Relaxed crystal structures

HfIrGe (Pnma), relaxed in PBE:
{"group": "Pnma", "cell": {"a": 6.538, "b": 4.054, "c": 7.584}, "sites": [["Hf", "4c", 0.0225, 0.25, 0.6859], ["Ir", "4c", 0.1547, 0.25, 0.064], ["Ge", "4c", 0.7682, 0.25, 0.1192]]}

HfTa2Ir3Ge3 (Imm2), relaxed in PBE:
{"group": "Imm2", "cell": {"a": 4.278, "b": 12.908, "c": 6.068}, "sites": [["Hf", "2a", 0, 0, 0], ["Ta", "4d", 0, 0.3319, 0.0004], ["Ge", "2a", 0, 0, 0.4931], ["Ge", "4d", 0, 0.3352, 0.502], ["Ir", "4d", 0, 0.1705, 0.2567], ["Ir", "2b", 0, 0.5, 0.2365]]}

Ta5Os2Ir4Ge5 (I-4), relaxed in PBE:
{"group": "I-4", "cell": {"a": 9.593, "c": 6.086}, "sites": [["Ta", "2a", 0, 0, 0], ["Ta", "8g", 0.2045, 0.3944, -0.0121], ["Ge", "2b", 0, 0, 0.5], ["Ge", "8g", 0.206, 0.3935, 0.5154], ["Ir", "8g", 0.0888, 0.2055, 0.2481], ["Os", "2c", 0, 0.5, 0.25], ["Os", "2d", 0, 0.5, 0.75]]}

Ta2WIr3Ge3 (Imm2), relaxed in PBE:
{"group": "Imm2", "cell": {"a": 4.239, "b": 12.718, "c": 6.01}, "sites": [["W", "2a", 0, 0, 0], ["Ta", "4d", 0, 0.3341, -0.0003], ["Ge", "2a", 0, 0, 0.5048], ["Ge", "4d", 0, 0.3318, 0.4972], ["Ir", "4d", 0, 0.1641, 0.2461], ["Ir", "2b", 0, 0.5, 0.2564]]}

Hf2IrGe (Amm2), relaxed in PBE:
{"group": "Amm2", "cell": {"a": 4.047, "b": 3.643, "c": 10.145}, "sites": [["Hf", "2a", 0, 0, 0.14], ["Ir", "2a", 0, 0, 0.4058], ["Hf", "2b", 0.5, 0, 0.8533], ["Ge", "2b", 0.5, 0, 0.5789]]}

Hf3TaIr2Ge2 (Amm2), relaxed in PBE:
{"group": "Amm2", "cell": {"a": 8.135, "b": 3.572, "c": 10.02}, "sites": [["Ta", "2a", 0, 0, 0.853], ["Ge", "2a", 0, 0, 0.5836], ["Hf", "2b", 0.5, 0, 0.8521], ["Ge", "2b", 0.5, 0, 0.5782], ["Hf", "4c", 0.2471, 0, 0.1431], ["Ir", "4c", 0.2447, 0, 0.4126]]}

Hf3Ir3Ge2 (Cmcm), relaxed in PBE:
{"group": "Cmcm", "cell": {"a": 4.028, "b": 10.285, "c": 13.773}, "sites": [["Hf", "8f", 0, 0.4301, 0.1229], ["Hf", "4c", 0, 0.1458, 0.25], ["Ir", "8f", 0, 0.2955, 0.6059], ["Ge", "8f", 0, 0.1191, 0.0274], ["Ir", "4c", 0, 0.8841, 0.25]]}

Hf2IrGe (P21/m), relaxed in PBE:
{"group": "P2_1/m", "cell": {"a": 7.223, "b": 3.905, "c": 5.446, "beta": 89.22}, "sites": [["Hf", "2e", 0.1623, 0.25, 0.1229], ["Hf", "2e", 0.6961, 0.25, 0.3551], ["Ir", "2e", 0.045, 0.25, 0.6624], ["Ge", "2e", 0.5521, 0.25, 0.8392]]}

Hf2IrGe (Pmmn), relaxed in PBE:
{"group": "Pmmn", "origin": 2, "cell": {"a": 3.614, "b": 4.029, "c": 10.221}, "sites": [["Ir", "2a", 0.25, 0.25, 0.1656], ["Hf", "2a", 0.25, 0.25, 0.8987], ["Ge", "2b", 0.25, 0.75, 0.3365], ["Hf", "2b", 0.25, 0.75, 0.6065]]}

Hf2IrGe (P21/m), relaxed in PBE:
{"group": "P2_1/m", "cell": {"a": 5.418, "b": 4.012, "c": 7.475, "beta": 110.78}, "sites": [["Ir", "2e", 0.6308, 0.25, 0.7903], ["Ge", "2e", 0.1094, 0.25, 0.2934], ["Hf", "2e", 0.2368, 0.25, 0.9376], ["Hf", "2e", 0.685, 0.25, 0.4129]]}

HfZrIrGe (Pmmn), relaxed in PBE:
{"group": "Pmmn", "origin": 2, "cell": {"a": 3.625, "b": 4.019, "c": 10.326}, "sites": [["Ir", "2a", 0.25, 0.25, 0.1638], ["Hf", "2a", 0.25, 0.25, 0.8996], ["Ge", "2b", 0.25, 0.75, 0.334], ["Zr", "2b", 0.25, 0.75, 0.6056]]}
